Relaxed structures from a DFT study of these cases:
- an inhibitor layer of pentanenitrile (bound by BuCN → C5H8N* + ½ H2) on bare Ru(0001)
- a full inhibitor layer of pentanenitrile (bound by BuCN → C5H8N* + ½ H2) on bare Ru(0001)

They can include metastable forms and reference structures, such as a clean host or a free molecule. Learned potentials proposed many of the starting structures, and made any amorphous part.

A slab (C15H24N3Ru100), relaxed in r2SCAN+rVV10 with the first 50 atoms held:
142
Lattice="13.485 0 0 -6.7425 11.6784 0 0 0 27.5" pbc="T T F"
Ru 0 1.557 6
Ru 2.697 1.557 6
Ru 5.394 1.557 6
Ru 8.091 1.557 6
Ru 10.788 1.557 6
Ru -1.349 3.893 6
Ru 1.348 3.893 6
Ru 4.045 3.893 6
Ru 6.742 3.893 6
Ru 9.439 3.893 6
Ru -2.697 6.229 6
Ru 0 6.229 6
Ru 2.697 6.229 6
Ru 5.394 6.229 6
Ru 8.091 6.229 6
Ru -4.046 8.564 6
Ru -1.349 8.564 6
Ru 1.348 8.564 6
Ru 4.045 8.564 6
Ru 6.742 8.564 6
Ru -5.394 10.9 6
Ru -2.697 10.9 6
Ru 0 10.9 6
Ru 2.697 10.9 6
Ru 5.394 10.9 6
Ru 1.348 0.779 8.126
Ru 4.045 0.779 8.126
Ru 6.742 0.779 8.126
Ru 9.439 0.779 8.126
Ru 12.136 0.779 8.126
Ru 0 3.114 8.126
Ru 2.697 3.114 8.126
Ru 5.394 3.114 8.126
Ru 8.091 3.114 8.126
Ru 10.788 3.114 8.126
Ru -1.349 5.45 8.126
Ru 1.348 5.45 8.126
Ru 4.045 5.45 8.126
Ru 6.742 5.45 8.126
Ru 9.439 5.45 8.126
Ru -2.697 7.786 8.126
Ru 0 7.786 8.126
Ru 2.697 7.786 8.126
Ru 5.394 7.786 8.126
Ru 8.091 7.786 8.126
Ru -4.046 10.121 8.126
Ru -1.349 10.121 8.126
Ru 1.348 10.121 8.126
Ru 4.045 10.121 8.126
Ru 6.742 10.121 8.126
Ru 0.001 1.557 10.233
Ru 5.377 1.567 10.213
Ru 8.092 1.564 10.205
Ru 1.367 3.897 10.244
Ru 4.043 3.891 10.223
Ru -0.003 6.241 10.213
Ru 2.725 6.233 10.212
Ru 5.401 6.207 10.243
Ru 1.339 8.564 10.25
Ru 4.047 8.569 10.239
Ru 6.756 8.58 10.248
Ru -0.015 10.902 10.246
Ru 5.405 10.896 10.246
Ru 2.685 1.575 10.258
Ru 10.787 1.56 10.252
Ru -1.345 3.906 10.272
Ru 6.753 3.887 10.273
Ru 9.428 3.891 10.26
Ru -2.704 6.235 10.273
Ru 8.092 6.227 10.252
Ru -4.048 8.575 10.255
Ru -1.338 8.569 10.273
Ru -5.402 10.904 10.259
Ru -2.691 10.897 10.253
Ru 2.699 10.901 10.282
Ru 1.336 0.795 12.294
Ru 4.058 0.775 12.28
Ru 6.684 0.758 12.301
Ru 12.117 0.808 12.284
Ru 5.372 3.149 12.281
Ru 10.82 3.118 12.3
Ru -0.014 3.156 12.348
Ru 1.391 5.429 12.295
Ru 4.041 5.424 12.345
Ru 6.799 5.421 12.303
Ru 9.43 5.436 12.31
Ru -2.744 7.807 12.318
Ru 0.036 7.783 12.341
Ru 5.438 7.769 12.326
Ru 8.088 7.758 12.291
Ru -4.052 10.134 12.287
Ru 1.326 10.145 12.338
Ru 4.072 10.143 12.321
Ru 9.534 0.718 12.384
Ru 2.712 3.085 12.366
Ru 8.076 3.134 12.39
Ru -1.452 5.399 12.385
Ru 2.742 7.853 12.384
Ru -1.34 10.08 12.401
Ru 6.746 10.111 12.389
N 8.136 1.477 13.642
N -0.037 6.104 13.661
N 4.023 6.864 13.787
C 7.868 0.187 13.918
C 0.182 4.795 13.896
C 4.173 8.152 13.975
H 4.127 1.217 14.532
C 2.518 2.71 14.495
H -2.986 8.485 14.489
H 1.761 1.915 14.601
C -1.305 9.921 14.571
C 6.677 9.924 14.564
H 4.71 10.886 14.654
H 7.016 8.899 14.773
H -4.803 10.767 14.829
H 4.659 2.86 14.936
H 0.736 9.23 14.853
H -1.885 10.809 14.858
H 0.619 0.252 15.034
C 3.825 2.153 15.041
H -1.417 7.784 14.978
C -2.044 8.676 15.049
H 2.622 4.788 15.143
C 0.537 4.215 15.24
C 5.282 10.102 15.183
C -5.825 10.89 15.21
C 2.034 3.887 15.35
C 4.438 8.834 15.285
C 0.059 9.991 15.271
C 0.763 11.346 15.278
H -0.044 3.302 15.405
H 3.472 9.068 15.748
H 6.865 0.425 15.75
H 4.941 8.102 15.927
H 1.677 11.283 15.882
H 0.252 4.934 16.015
H 3.743 1.891 16.108
H -2.364 8.768 16.098
H 5.395 10.486 16.208
H -0.086 9.704 16.324
H -5.787 10.746 16.302
H 2.218 3.63 16.405
